Relaxed structures: C2/m As2Te3(001) on Ama2 Sr2GeSe4(010)

5 cells of As2Te3(001) on 2 of Sr2GeSe4(010), with [1-50] along [101]; the film is strained by +2.4% and +1.5% in the plane and −1.9% along its normal. The learned potential PET-MAD placed the film on the substrate, for up to three pairs of terminations. DFT then relaxed up to 6 Å on each side of the interface, with the rest of the substrate held and the rest of the film rigid, and the same atoms of each slab alone.

The interface (60 As, 16 Ge, 64 Se, 32 Sr and 90 Te atoms), relaxed in r2SCAN+rVV10:
262
Lattice="7.4389 10.2944 0 -7.4389 10.2944 0 0 0 64" pbc="T T F"
Sr -7.153 10.398 7.09
Sr 0.285 10.398 7.09
Se -1.458 2.559 7.207
Se 1.189 7.544 7.165
Se -1.458 12.854 7.207
Se 1.189 17.838 7.165
Sr -3.536 7.481 8.606
Sr 3.903 7.481 8.606
Se 2.924 4.494 8.704
Se 2.924 14.788 8.704
Se -4.731 11.035 8.752
Se 2.708 11.035 8.752
Ge -3.169 12.856 8.801
Ge 4.27 12.856 8.801
Ge 0.186 7.567 9.323
Ge 0.186 17.861 9.323
Se -1.237 9.454 9.424
Se 6.202 9.454 9.424
Se -1.169 5.707 9.573
Se -1.169 16.001 9.573
Sr 0.462 3.074 9.737
Sr 0.462 13.368 9.737
Se -5.523 7.646 10.97
Se 1.916 7.646 10.97
Se -2.205 12.708 10.969
Se 5.234 12.708 10.969
Sr -3.792 10.262 11.738
Sr 3.647 10.262 11.738
Sr -3.549 5.057 11.778
Sr -3.549 15.351 11.778
Se -2.32 7.721 12.536
Se 5.119 7.721 12.536
Se -5.46 12.868 12.474
Se 1.979 12.868 12.474
Sr 0.406 7.721 13.753
Sr 0.406 18.015 13.753
Se -1.064 4.522 14.037
Se -1.064 10.92 14.037
Se 6.375 10.92 14.037
Se -1.064 14.816 14.037
Ge 0.275 2.574 14.121
Ge 0.275 12.868 14.121
Ge -3.445 7.721 14.633
Ge 3.994 7.721 14.633
Se 2.655 5.773 14.717
Se -4.784 9.669 14.717
Se 2.655 9.669 14.717
Se 2.655 16.067 14.717
Sr -3.313 12.868 15.001
Sr 4.126 12.868 15.001
Se 1.399 2.574 16.218
Se 1.399 12.868 16.218
Se -1.74 7.721 16.28
Se -1.74 18.015 16.28
Sr 0.002 5.147 17.017
Sr -7.437 10.294 17.017
Sr 0.002 10.294 17.017
Sr 0.002 15.442 17.017
Se -1.74 2.574 17.753
Se 1.399 7.721 17.816
Se -1.74 12.868 17.753
Se 1.399 18.015 17.816
Sr -3.313 7.721 19.033
Sr 4.126 7.721 19.033
Se 2.655 4.522 19.317
Se -4.784 10.92 19.317
Se 2.655 10.92 19.317
Se 2.655 14.816 19.317
Ge -3.445 12.868 19.401
Ge 3.994 12.868 19.401
Ge 0.275 7.721 19.913
Ge 0.275 18.015 19.913
Se -1.064 5.773 19.996
Se -1.064 9.669 19.996
Se 6.375 9.669 19.996
Se -1.064 16.067 19.996
Sr 0.406 2.574 20.281
Sr 0.406 12.868 20.281
Se -2.32 12.868 21.498
Se 5.119 12.868 21.498
Se -5.46 7.721 21.56
Se 1.979 7.721 21.56
Sr -3.623 10.256 22.243
Sr 3.598 5.065 22.264
Sr 3.867 10.235 22.274
Sr 3.645 15.375 22.311
Se 5.181 7.533 23.018
Se -2.239 7.59 23.001
Se -5.569 12.793 23.066
Se 1.947 12.769 23.085
Sr 0.424 8.123 24.266
Sr 0.412 18.393 24.305
Se -1.204 10.831 24.392
Se 6.248 10.801 24.532
Ge 0.18 12.682 24.703
Se -1.139 14.647 24.694
Ge 0.174 2.399 24.767
Se -1.256 4.299 24.811
Se 2.502 5.786 25.147
Ge 4.059 7.571 25.082
Ge -3.286 7.798 25.1
Se -4.64 9.698 25.26
Se 2.687 16.215 25.256
Se 2.854 9.558 25.407
Sr -3.472 12.691 25.492
Sr 3.923 12.581 25.578
Se -1.599 7.875 26.794
Se 1.142 12.479 26.846
Se -1.71 17.609 26.779
Se 1.266 2.306 26.861
Sr 0.528 15.368 27.192
Sr 0.323 5.135 27.297
As 4.3 8.657 28.518
As -3.183 6.707 28.609
As -3.3 10.844 28.735
As -3.3 14.707 28.729
As 3.94 12.83 28.921
Te 2.889 6.572 29.691
Te -1.066 2.597 29.863
Te -4.491 8.738 29.892
Te -0.962 10.771 29.858
Te -0.952 19.039 29.917
Te -0.972 6.622 30.002
Te -1.012 14.836 29.966
Te 2.902 10.785 30.25
Te -4.506 12.799 30.216
Te 2.793 14.902 30.159
As -1.949 8.802 31.734
As 5.413 10.762 31.728
As -1.936 16.993 31.723
As -1.992 4.565 31.755
As -1.92 12.754 31.789
Te 0.501 4.591 32.829
Te 0.523 8.727 32.838
Te 0.498 16.956 32.809
Te -6.893 10.768 32.874
Te 0.563 12.825 32.885
Te -2.992 6.693 33.449
Te 4.448 8.728 33.395
Te -2.995 10.761 33.428
Te -2.982 14.873 33.431
Te 4.449 12.818 33.499
As -0.49 2.557 34.542
As -0.49 6.675 34.542
As -0.49 10.793 34.542
As -0.49 14.91 34.542
As -0.49 19.028 34.542
Te 2.179 6.609 36
Te -5.26 8.668 36
Te 2.179 10.727 36
Te -5.26 12.786 36
Te 2.179 14.845 36
Te -1.359 4.586 36.441
Te -1.359 8.704 36.441
Te 6.08 10.763 36.441
Te -1.359 12.821 36.441
Te -1.359 16.939 36.441
As 1.078 4.568 37.456
As 1.078 8.685 37.456
As -6.361 10.744 37.456
As 1.078 12.803 37.456
As 1.078 16.921 37.456
As -2.81 6.693 38.674
As 4.629 8.752 38.674
As -2.81 10.81 38.674
As 4.629 12.869 38.674
As -2.81 14.928 38.674
Te -0.374 2.551 39.7
Te -0.374 6.669 39.7
Te -0.374 10.787 39.7
Te -0.374 14.904 39.7
Te -0.374 19.022 39.7
Te 3.54 6.704 40.138
Te -3.899 8.762 40.138
Te 3.54 10.821 40.138
Te -3.899 12.88 40.138
Te 3.54 14.939 40.138
As -1.239 4.597 41.584
As -1.239 8.715 41.584
As 6.2 10.774 41.584
As -1.239 12.833 41.584
As -1.239 16.95 41.584
Te 1.313 4.577 42.636
Te 1.313 8.695 42.636
Te -6.126 10.754 42.636
Te 1.313 12.813 42.636
Te 1.313 16.93 42.636
Te -2.218 6.678 43.297
Te 5.221 8.737 43.297
Te -2.218 10.796 43.297
Te 5.221 12.855 43.297
Te -2.218 14.914 43.297
As 0.332 2.557 44.339
As 0.332 6.675 44.339
As 0.332 10.793 44.339
As 0.332 14.91 44.339
As 0.332 19.028 44.339
Te 3.001 6.609 45.796
Te -4.438 8.668 45.796
Te 3.001 10.727 45.796
Te -4.438 12.786 45.796
Te 3.001 14.845 45.796
Te -0.537 4.586 46.237
Te -0.537 8.704 46.237
Te 6.902 10.763 46.237
Te -0.537 12.822 46.237
Te -0.537 16.939 46.237
As 1.9 4.568 47.252
As 1.9 8.685 47.252
As -5.539 10.744 47.252
As 1.9 12.803 47.252
As 1.9 16.921 47.252
As -1.988 6.693 48.47
As 5.451 8.752 48.47
As -1.988 10.81 48.47
As 5.451 12.869 48.47
As -1.988 14.928 48.47
Te 0.448 2.551 49.496
Te 0.448 6.669 49.496
Te 0.448 10.787 49.496
Te 0.448 14.904 49.496
Te 0.448 19.022 49.496
Te -3.077 4.645 49.934
Te 4.362 6.704 49.934
Te -3.077 8.762 49.934
Te 4.362 10.821 49.934
Te -3.077 12.88 49.934
As -0.417 4.597 51.38
As -0.416 8.715 51.38
As 7.022 10.774 51.38
As -0.417 12.833 51.38
As -0.417 16.95 51.38
Te 2.132 4.603 52.42
Te 2.132 8.721 52.42
Te -5.307 10.78 52.42
Te 2.132 12.839 52.42
Te 2.132 16.956 52.42
Te -1.367 2.543 53.114
Te -1.367 6.661 53.114
Te 6.071 8.72 53.114
Te -1.367 10.778 53.114
Te -1.367 14.896 53.114
As 1.165 2.547 54.16
As 1.165 6.665 54.16
As -6.274 8.724 54.16
As 1.165 10.782 54.16
As 1.165 14.9 54.16
Te 3.9 6.66 55.508
Te -3.539 8.719 55.508
Te 3.9 10.778 55.508
Te -3.539 12.836 55.508
Te 3.9 14.895 55.508
Te 0.389 4.605 56.093
Te 0.389 8.723 56.093
Te -7.049 10.782 56.093
Te 0.389 12.84 56.093
Te 0.389 16.958 56.093
As 2.849 4.603 56.922
As -4.59 6.662 56.922
As 2.849 8.721 56.922
As -4.59 10.78 56.922
As 2.849 12.839 56.922

The strained slab of C2/m As2Te3(001) alone (60 As and 90 Te atoms), relaxed in r2SCAN+rVV10:
150
Lattice="7.4389 10.2944 0 -7.4389 10.2944 0 0 0 40.96" pbc="T T F"
As -3.703 6.643 6.55
As 3.737 8.703 6.549
As -3.702 10.761 6.549
As 3.737 12.821 6.549
As -3.701 14.88 6.549
Te -1.235 2.523 7.326
Te -1.236 6.64 7.327
Te 6.204 8.699 7.328
Te -1.236 10.758 7.327
Te -1.235 14.876 7.327
Te 2.73 6.643 8.027
Te -4.709 8.702 8.027
Te 2.73 10.761 8.027
Te -4.708 12.821 8.027
Te 2.728 14.878 8.027
As -1.976 4.591 9.268
As -1.976 8.709 9.268
As 5.463 10.769 9.268
As -1.975 12.827 9.269
As -1.975 16.945 9.269
Te 0.523 4.587 10.344
Te 0.524 8.705 10.344
Te -6.915 10.764 10.344
Te 0.524 12.823 10.344
Te 0.524 16.94 10.345
Te -2.967 6.642 10.994
Te 4.472 8.702 10.993
Te -2.967 10.76 10.994
Te 4.471 12.82 10.995
Te -2.967 14.878 10.994
As -0.443 2.544 12.061
As -0.443 6.662 12.061
As -0.443 10.78 12.061
As -0.443 14.897 12.061
As -0.443 19.015 12.061
Te 2.226 6.596 13.519
Te -5.213 8.655 13.519
Te 2.226 10.714 13.519
Te -5.213 12.773 13.519
Te 2.226 14.832 13.519
Te -1.312 4.573 13.959
Te -1.312 8.691 13.959
Te 6.127 10.749 13.959
Te -1.312 12.808 13.959
Te -1.312 16.926 13.959
As 1.125 4.554 14.974
As 1.125 8.672 14.974
As -6.314 10.731 14.974
As 1.125 12.79 14.974
As 1.125 16.908 14.974
As -2.763 6.679 16.192
As 4.676 8.738 16.192
As -2.763 10.797 16.192
As 4.676 12.856 16.192
As -2.763 14.915 16.192
Te -0.327 2.538 17.219
Te -0.327 6.656 17.219
Te -0.327 10.773 17.219
Te -0.327 14.891 17.219
Te -0.327 19.009 17.219
Te 3.587 6.69 17.657
Te -3.852 8.749 17.657
Te 3.587 10.808 17.657
Te -3.852 12.867 17.657
Te 3.587 14.926 17.657
As -1.192 4.584 19.103
As -1.192 8.702 19.103
As 6.247 10.761 19.103
As -1.192 12.819 19.103
As -1.192 16.937 19.103
Te 1.36 4.564 20.154
Te 1.36 8.682 20.154
Te -6.079 10.74 20.154
Te 1.36 12.799 20.154
Te 1.36 16.917 20.154
Te -2.171 6.665 20.815
Te 5.268 8.724 20.815
Te -2.171 10.783 20.815
Te 5.268 12.842 20.815
Te -2.171 14.9 20.815
As 0.379 2.544 21.857
As 0.379 6.662 21.857
As 0.379 10.78 21.857
As 0.379 14.897 21.857
As 0.379 19.015 21.857
Te 3.048 6.596 23.315
Te -4.391 8.655 23.315
Te 3.048 10.714 23.315
Te -4.391 12.773 23.315
Te 3.048 14.832 23.315
Te -0.49 4.573 23.755
Te -0.49 8.691 23.755
Te 6.949 10.749 23.755
Te -0.49 12.808 23.755
Te -0.49 16.926 23.755
As 1.947 4.554 24.77
As 1.947 8.672 24.77
As -5.492 10.731 24.77
As 1.947 12.79 24.77
As 1.947 16.908 24.77
As -1.941 6.679 25.988
As 5.498 8.738 25.988
As -1.941 10.797 25.988
As 5.498 12.856 25.988
As -1.941 14.915 25.988
Te 0.495 2.538 27.015
Te 0.495 6.656 27.015
Te 0.495 10.773 27.015
Te 0.495 14.891 27.015
Te 0.495 19.009 27.015
Te -3.03 4.632 27.453
Te 4.409 6.69 27.453
Te -3.03 8.749 27.453
Te 4.409 10.808 27.453
Te -3.03 12.867 27.453
As -0.37 4.584 28.899
As -0.37 8.702 28.899
As 7.069 10.761 28.899
As -0.37 12.819 28.899
As -0.37 16.937 28.899
Te 2.179 4.59 29.939
Te 2.179 8.708 29.939
Te -5.26 10.767 29.939
Te 2.179 12.825 29.939
Te 2.179 16.943 29.939
Te -1.321 2.53 30.632
Te -1.321 6.647 30.632
Te 6.118 8.706 30.632
Te -1.321 10.765 30.632
Te -1.321 14.883 30.632
As 1.212 2.534 31.679
As 1.212 6.652 31.679
As -6.227 8.71 31.679
As 1.212 10.769 31.679
As 1.212 14.887 31.679
Te 3.947 6.647 33.027
Te -3.492 8.705 33.027
Te 3.947 10.764 33.027
Te -3.492 12.823 33.027
Te 3.947 14.882 33.027
Te 0.436 4.592 33.611
Te 0.436 8.709 33.611
Te -7.003 10.768 33.611
Te 0.436 12.827 33.611
Te 0.436 16.945 33.611
As 2.896 4.59 34.441
As -4.543 6.649 34.441
As 2.896 8.708 34.441
As -4.543 10.767 34.441
As 2.896 12.825 34.441
